Relaxed surfaces of CsTbS2 (R-3m)

Miller indices refer to the conventional cell with roughly a = 4.1 Å, c = 24.3 Å. A slab's termination, or an adsorbate's site, needn't be the most stable one. Unless it was free, the lattice is the bulk crystal's, which may come from another functional.

A (10-14) slab (5 Cs, 10 S and 5 Tb atoms), relaxed in r2SCAN+rVV10:
20
Lattice="4.073 0 0 0 9.3009 0 0 0 29.0905" pbc="T T F"
Cs 2.037 3.851 8.115
S 0 6.742 8.241
S 0 1.078 8.711
Tb 2.037 8.466 8.705
S 2.037 8.536 11.333
Tb 0 1.144 11.482
Cs 0 5.708 11.503
S 2.037 2.975 11.741
S 0 1.014 14.254
Tb 2.037 2.867 14.545
Cs 2.037 7.517 14.545
S 0 4.72 14.836
S 2.037 2.759 17.35
Cs 0 0.026 17.588
Tb 0 4.589 17.608
S 2.037 6.499 17.758
S 0 4.656 20.379
Tb 2.037 6.568 20.385
S 0 8.293 20.85
Cs 2.037 1.883 20.975

A (0001) slab (4 Cs, 8 S and 4 Tb atoms), relaxed in r2SCAN+rVV10:
16
Lattice="4.073 0 0 0 7.0547 0 0 0 32.4284" pbc="T T F"
Cs 0 0.022 8.52
S 0 2.339 10.737
S 2.037 5.89 10.715
Tb 2.037 1.195 12.219
Tb 0 4.678 12.181
S 2.037 3.544 13.672
S 0 7.034 13.677
Cs 0 2.35 16.22
Cs 2.037 5.881 16.209
S 2.037 1.197 18.751
S 0 4.687 18.757
Tb 2.037 3.552 20.248
Tb 0 7.036 20.21
S 0 2.34 21.714
S 2.037 5.891 21.692
Cs 2.037 1.154 23.909

A (10-17) slab (12 Cs, 24 S and 12 Tb atoms), relaxed in r2SCAN+rVV10:
48
Lattice="8.146 0 0 -2.0365 11.4947 0 0 0 31.1541" pbc="T T F"
Cs 6.11 11.011 8.069
S -0.017 8.755 9.222
S 4.091 8.755 9.222
S 0.01 5.14 9.696
S 4.063 5.158 9.709
Tb 6.112 6.932 9.741
Tb 2.035 6.967 9.688
Cs 2.076 2.49 10.505
Cs 6.068 2.484 10.494
S 2.036 11.434 11.644
S 6.11 11.438 11.572
Tb 0.012 9.599 11.852
Tb 4.061 9.598 11.85
S 2.035 7.709 12.208
S 6.111 7.713 12.247
Cs 0.006 5.024 13.154
Cs 4.068 5.034 13.165
S 2.038 2.444 14.11
S 6.108 2.444 14.09
Tb -0.001 0.585 14.325
Tb 4.074 0.575 14.335
S -0.009 10.208 14.554
S 4.083 10.207 14.553
Cs 2.034 7.576 15.566
Cs 6.112 7.578 15.588
S 0.009 4.946 16.6
S 4.063 4.947 16.601
Tb 2.038 3.074 16.83
Tb 6.108 3.084 16.82
S -0.001 1.215 17.044
S 4.074 1.215 17.064
Cs -0.006 10.13 18
Cs 4.078 10.12 17.989
S 2.035 7.441 18.908
S 6.111 7.445 18.946
Tb -0.012 5.554 19.302
Tb 4.085 5.555 19.304
S 6.11 3.719 19.51
S 2.036 3.716 19.582
Cs -0.039 1.169 20.649
Cs 4.114 1.175 20.66
Tb 2.034 8.222 21.413
S 4.083 9.996 21.445
Tb 6.111 8.187 21.466
S -0.01 10.014 21.458
S 0.017 6.398 21.932
S 4.055 6.399 21.933
Cs 2.036 4.143 23.085

A (10-11) slab (8 Cs, 16 S and 8 Tb atoms), relaxed in r2SCAN+rVV10:
32
Lattice="8.146 0 0 -2.0365 8.1099 0 0 0 30.3402" pbc="T T F"
Cs -0.012 0.421 7.765
S 2.004 2.773 8.977
S 6.141 2.792 8.969
Tb 0.007 4.135 10.127
Tb 4.065 4.082 10.091
S 6.093 5.911 10.81
S 2.056 5.855 10.876
Cs 2.083 0.429 11.502
Cs 6.066 0.436 11.503
S -0.009 3.145 12.564
S 4.083 3.146 12.554
Tb 2.039 4.838 13.441
Tb 6.107 4.859 13.429
S 4.072 6.444 14.38
S 0.001 6.454 14.358
Cs -0.003 1.021 15.165
Cs 4.076 1.024 15.175
S 2.036 3.702 15.983
S 6.11 3.712 15.961
Tb -0.002 5.317 16.9
Tb 4.075 5.297 16.912
S 2.046 7.011 17.776
S 6.1 7.009 17.786
Cs 1.99 1.617 18.838
Cs 6.153 1.609 18.837
S 4.09 4.244 19.531
S -0.019 4.301 19.464
Tb 2.029 6.02 20.214
Tb 6.118 6.074 20.249
S 0.032 7.383 21.364
S 4.042 7.363 21.372
Cs 4.085 1.625 22.575
